Relaxed point defects in Al2TiO5 (Cmcm)

Each is one defect in a periodic cell, named by the atoms that it adds and removes. Nearby atoms may have rearranged, and its site needn't be the most stable one. Unless it was free, the lattice is the bulk crystal's, which may come from another functional.

Rh in place of one Ti atom (Al48O120RhTi23, charge +1, atomic moments summing to 1.9 μB), relaxed in r2SCAN:
192
Lattice="0 9.347 9.6707 0 9.347 -9.6707 -10.7763 9.347 0" pbc="T T T"
O -1.796 11.102 -9.029
O -7.194 15.774 -9.034
O 0 8.932 -8.544
O -5.392 13.605 -8.543
Ti 0 7.622 -7.254
O -3.592 11.536 -7.253
O 0 11.543 -7.253
Ti -5.384 12.296 -7.254
Ti -1.798 12.29 -7.253
O -8.987 16.207 -7.253
O -5.409 16.218 -7.253
Ti -7.203 16.973 -7.253
O -3.585 8.932 -5.963
O 0 8.932 -5.963
O -8.984 13.598 -5.961
O -5.392 13.605 -5.964
O -1.817 13.607 -5.968
O -7.19 18.279 -5.964
O -0.001 6.428 -5.472
O -5.388 11.102 -5.475
O -1.796 11.102 -5.478
O -7.194 15.774 -5.472
O -3.605 15.778 -5.485
O -8.981 20.449 -5.478
Al -3.593 10.661 -5.376
Al 0 10.661 -5.379
Al -8.986 15.33 -5.376
Al -5.401 15.33 -5.373
Al -3.589 8.036 -4.295
Al -0.001 8.038 -4.298
Al -8.979 12.706 -4.29
Al -5.388 12.708 -4.295
Al -1.798 12.706 -4.3
Al -7.188 17.383 -4.295
Al -3.599 17.383 -4.293
Al -8.979 22.054 -4.3
O -1.793 7.592 -4.187
O -7.187 12.267 -4.196
O -3.592 12.269 -4.192
O 0 12.27 -4.198
O -8.985 16.94 -4.187
O -5.393 16.94 -4.191
O -3.591 9.763 -3.708
O -0.002 9.765 -3.702
O -8.983 14.435 -3.704
O -5.392 14.436 -3.705
O -1.783 14.437 -3.712
O -7.187 19.11 -3.708
Ti -1.802 6.393 -2.424
O -3.587 7.151 -2.409
O -0.001 7.162 -2.402
Ti -7.186 11.073 -2.415
Ti -3.592 11.072 -2.422
Ti -0.001 11.086 -2.429
O -8.984 11.834 -2.416
O -5.389 11.825 -2.418
O -1.794 11.833 -2.42
Ti -8.976 15.741 -2.424
Ti -5.39 15.746 -2.418
Ti -1.803 15.741 -2.412
O -7.191 16.5 -2.409
O -3.587 16.499 -2.427
Ti -7.186 20.42 -2.422
O -8.984 21.18 -2.42
O -1.783 5.091 -1.123
O -7.187 9.764 -1.128
O -3.583 9.761 -1.132
O -0.001 9.775 -1.118
O -8.996 14.438 -1.123
O -5.387 14.437 -1.131
O -1.795 14.435 -1.131
O -7.194 19.11 -1.132
O -3.591 19.11 -1.129
O -8.984 23.781 -1.132
O -0.001 2.923 -0.638
O -5.394 7.593 -0.645
O -1.789 7.584 -0.619
Al -0.001 8.033 -0.617
O -7.186 12.269 -0.644
O -3.591 12.267 -0.64
O -0.001 12.271 -0.641
O -8.989 16.931 -0.62
O -5.384 16.941 -0.645
O -1.793 16.939 -0.649
O -7.187 21.614 -0.64
Al -1.798 3.36 -0.536
Al -7.189 8.037 -0.541
Al -3.599 8.036 -0.543
Al -8.979 12.707 -0.536
Al -5.39 12.708 -0.541
Al -1.799 12.707 -0.546
Al -7.18 17.384 -0.543
Al -3.589 17.383 -0.541
Al -0.001 17.385 -0.538
Al -8.98 22.053 -0.546
Al -5.388 22.055 -0.542
Al 0 1.314 0.543
Al -5.402 5.983 0.537
Al -1.824 5.978 0.538
Al -7.184 10.661 0.54
Al -3.597 10.668 0.532
Al -0.001 10.689 0.534
Al -8.954 15.325 0.537
Al -5.376 15.331 0.538
Al -1.792 15.33 0.541
Al -7.181 20.016 0.532
Al -3.593 20.008 0.54
Al -8.985 24.677 0.54
O -3.606 6.431 0.649
O -8.981 11.103 0.642
O -5.389 11.102 0.639
O -1.794 11.087 0.643
O -7.173 15.779 0.649
O -3.583 15.774 0.636
O 0 15.775 0.636
O -8.984 20.434 0.643
O -5.388 20.449 0.639
O -0.001 6.384 0.72
O -1.819 4.26 1.132
O -7.191 8.932 1.128
O -3.612 8.944 1.124
O 0 8.88 1.068
O -8.958 13.608 1.132
O -5.385 13.606 1.128
O -1.792 13.597 1.125
O -7.166 18.292 1.124
O -3.586 18.279 1.127
O -8.985 22.944 1.125
O -1.837 6.923 2.417
Rh -0.001 7.574 2.417
Ti -3.65 7.659 2.418
O -7.184 11.536 2.417
O -3.592 11.543 2.417
O 0 11.519 2.418
Ti -8.977 12.291 2.417
Ti -5.391 12.296 2.417
Ti -1.802 12.293 2.417
O -5.369 16.219 2.417
O -1.79 16.208 2.417
O -8.941 16.269 2.418
Ti -7.128 17.006 2.417
Ti -3.575 16.973 2.417
O -7.185 20.891 2.417
Ti -8.975 21.641 2.417
O -3.611 8.944 3.711
O -8.958 13.608 3.703
O -5.384 13.605 3.707
O -1.792 13.597 3.71
O -7.166 18.291 3.711
O -10.775 18.227 3.767
O -0.001 6.384 4.115
O -5.389 11.102 4.196
O -1.794 11.087 4.191
O -7.173 15.778 4.186
O -3.584 15.774 4.198
O -8.983 20.435 4.192
Al -1.823 5.978 4.298
Al -7.184 10.661 4.294
Al -3.596 10.668 4.302
Al 0 10.69 4.302
Al -8.954 15.325 4.297
Al -5.376 15.33 4.297
Al -1.792 15.33 4.294
Al -7.181 20.016 4.302
Al -5.389 12.708 5.376
Al -1.798 12.707 5.381
Al -7.18 17.383 5.377
O -1.789 7.583 5.454
Al -0.001 8.033 5.452
O -7.185 12.269 5.478
O -3.59 12.267 5.475
O 0 12.271 5.475
O -8.989 16.931 5.455
O -5.384 16.941 5.479
O -3.583 9.762 5.967
O -0.001 9.775 5.954
O -8.995 14.438 5.958
O -5.387 14.436 5.966
O -1.795 14.434 5.966
O -7.195 19.109 5.966
O -0.001 7.161 7.237
O -7.191 16.499 7.244
Ti -3.592 11.073 7.256
Ti -0.001 11.087 7.264
O -5.389 11.825 7.252
O -1.794 11.834 7.255
Ti -8.976 15.741 7.259
Ti -5.39 15.746 7.253
O -0.001 9.766 8.537
O -5.392 14.436 8.54
O -3.592 12.269 9.027
O -8.985 16.939 9.021

Rh in place of one Ti atom (Al48O120RhTi23, atomic moments summing to 1 μB), relaxed in r2SCAN:
192
Lattice="0 9.347 9.6707 0 9.347 -9.6707 -10.7763 9.347 0" pbc="T T T"
O -1.798 11.096 -9.029
O -7.19 15.772 -9.035
O 0.001 8.929 -8.542
O -5.392 13.602 -8.543
Ti 0.001 7.618 -7.254
O -3.597 11.532 -7.253
O 0 11.539 -7.253
Ti -5.391 12.293 -7.254
Ti -1.801 12.286 -7.253
O -8.984 16.209 -7.253
O -5.403 16.211 -7.253
Ti -7.193 16.967 -7.253
O -3.59 8.928 -5.963
O 0.001 8.929 -5.965
O -8.983 13.605 -5.963
O -5.393 13.602 -5.964
O -1.819 13.597 -5.968
O -7.186 18.275 -5.963
O 0 6.427 -5.473
O -5.391 11.099 -5.475
O -1.798 11.095 -5.478
O -7.19 15.772 -5.472
O -3.608 15.772 -5.472
O -8.979 20.443 -5.478
Al -3.595 10.657 -5.376
Al 0 10.659 -5.379
Al -8.984 15.331 -5.371
Al -5.398 15.33 -5.372
Al -3.589 8.034 -4.292
Al 0 8.037 -4.294
Al -8.983 12.707 -4.295
Al -5.39 12.706 -4.295
Al -1.798 12.705 -4.3
Al -7.188 17.381 -4.292
Al -3.595 17.378 -4.294
Al -8.979 22.052 -4.3
O -1.794 7.594 -4.189
O -7.187 12.267 -4.193
O -3.594 12.266 -4.195
O 0 12.27 -4.205
O -8.983 16.941 -4.189
O -5.394 16.941 -4.189
O -3.592 9.762 -3.708
O -0.001 9.766 -3.711
O -8.983 14.434 -3.702
O -5.395 14.434 -3.704
O -1.788 14.434 -3.715
O -7.186 19.109 -3.708
Ti -1.796 6.396 -2.412
O -3.59 7.15 -2.414
O -0.001 7.158 -2.412
Ti -7.187 11.073 -2.416
Ti -3.591 11.073 -2.42
Ti -0.001 11.083 -2.425
O -8.98 11.832 -2.414
O -5.389 11.824 -2.418
O -1.798 11.833 -2.422
Ti -8.983 15.743 -2.412
Ti -5.39 15.747 -2.418
Ti -1.796 15.742 -2.424
O -7.188 16.498 -2.414
O -3.59 16.497 -2.422
Ti -7.187 20.42 -2.42
O -8.98 21.179 -2.422
O -1.787 5.087 -1.12
O -7.186 9.762 -1.128
O -3.584 9.76 -1.133
O -0.002 9.772 -1.144
O -8.991 14.434 -1.121
O -5.385 14.434 -1.131
O -1.795 14.435 -1.134
O -7.193 19.108 -1.133
O -3.592 19.109 -1.129
O -8.983 23.781 -1.135
O -0.001 2.923 -0.631
O -5.394 7.594 -0.648
O -1.794 7.579 -0.632
Al 0 8.041 -0.561
O -7.183 12.266 -0.641
O -3.591 12.267 -0.643
O -0.001 12.269 -0.645
O -8.983 16.926 -0.633
O -5.384 16.942 -0.647
O -1.794 16.941 -0.647
O -7.187 21.614 -0.644
Al -1.798 3.359 -0.536
Al -7.189 8.034 -0.544
Al -3.595 8.031 -0.542
Al -8.979 12.705 -0.536
Al -5.387 12.706 -0.542
Al -1.795 12.707 -0.541
Al -7.183 17.379 -0.542
Al -3.589 17.38 -0.544
Al -0.001 17.384 -0.543
Al -8.983 22.054 -0.542
Al -5.39 22.053 -0.542
Al 0 1.312 0.543
Al -5.397 5.983 0.536
Al -7.182 10.657 0.54
Al -3.591 10.663 0.535
Al -0.001 10.654 0.545
Al -5.379 15.33 0.536
Al -1.793 15.331 0.536
Al -7.186 20.01 0.535
Al -3.594 20.004 0.54
Al -8.983 24.678 0.535
Al -1.815 5.982 0.554
O -3.608 6.426 0.636
O -8.979 11.095 0.641
O -5.387 11.099 0.638
O -1.796 11.103 0.641
Al -8.962 15.328 0.553
O -7.169 15.773 0.636
O -3.587 15.773 0.636
O 0 15.774 0.637
O -8.981 20.449 0.64
O -5.39 20.446 0.638
O 0 6.382 0.693
O -1.82 4.251 1.133
O -7.186 8.928 1.127
O -3.605 8.937 1.123
O 0 8.91 1.053
O -8.957 13.597 1.132
O -5.384 13.602 1.128
O -1.793 13.604 1.127
O -7.171 18.285 1.123
O -3.59 18.275 1.127
O -8.983 22.951 1.127
O -1.853 6.864 2.418
Ti -3.624 7.641 2.418
Rh 0 7.567 2.418
O -7.179 11.532 2.417
O -3.591 11.54 2.418
O 0 11.533 2.417
Ti -8.976 12.286 2.417
Ti -5.385 12.292 2.417
Ti -1.796 12.294 2.417
O -8.924 16.21 2.417
O -5.374 16.211 2.417
O -1.793 16.209 2.417
Ti -7.152 16.988 2.417
Ti -3.583 16.967 2.417
O -7.186 20.888 2.417
Ti -8.981 21.642 2.417
O -3.605 8.937 3.712
O -8.957 13.598 3.702
O -5.383 13.602 3.707
O -1.793 13.604 3.708
O -7.172 18.284 3.712
O 0 8.91 3.783
O 0 6.381 4.142
O -5.387 11.099 4.197
O -1.796 11.102 4.194
O -7.169 15.773 4.199
O -3.587 15.773 4.198
O -8.981 20.45 4.194
Al -1.815 5.982 4.281
Al -7.182 10.657 4.294
Al -3.591 10.663 4.3
Al -0.001 10.653 4.29
Al -8.962 15.329 4.281
Al -5.38 15.33 4.298
Al -1.793 15.331 4.299
Al -7.187 20.01 4.299
Al -0.001 8.041 5.396
Al -5.387 12.706 5.376
Al -1.794 12.707 5.376
Al -7.182 17.379 5.377
O -1.794 7.578 5.468
O -7.183 12.266 5.476
O -3.591 12.267 5.478
O 0 12.269 5.479
O -8.983 16.926 5.468
O -5.384 16.942 5.482
O -3.585 9.76 5.968
O -0.001 9.772 5.979
O -8.991 14.434 5.955
O -5.384 14.434 5.966
O -1.795 14.434 5.969
O -7.194 19.107 5.967
O -0.001 7.158 7.246
Ti -8.983 15.743 7.247
O -7.188 16.498 7.249
Ti -3.591 11.073 7.255
Ti -0.001 11.083 7.26
O -5.389 11.824 7.253
O -1.798 11.833 7.257
Ti -5.389 15.747 7.253
O -0.001 9.766 8.545
O -5.394 14.434 8.539
O -3.594 12.266 9.03
O -8.983 16.94 9.023
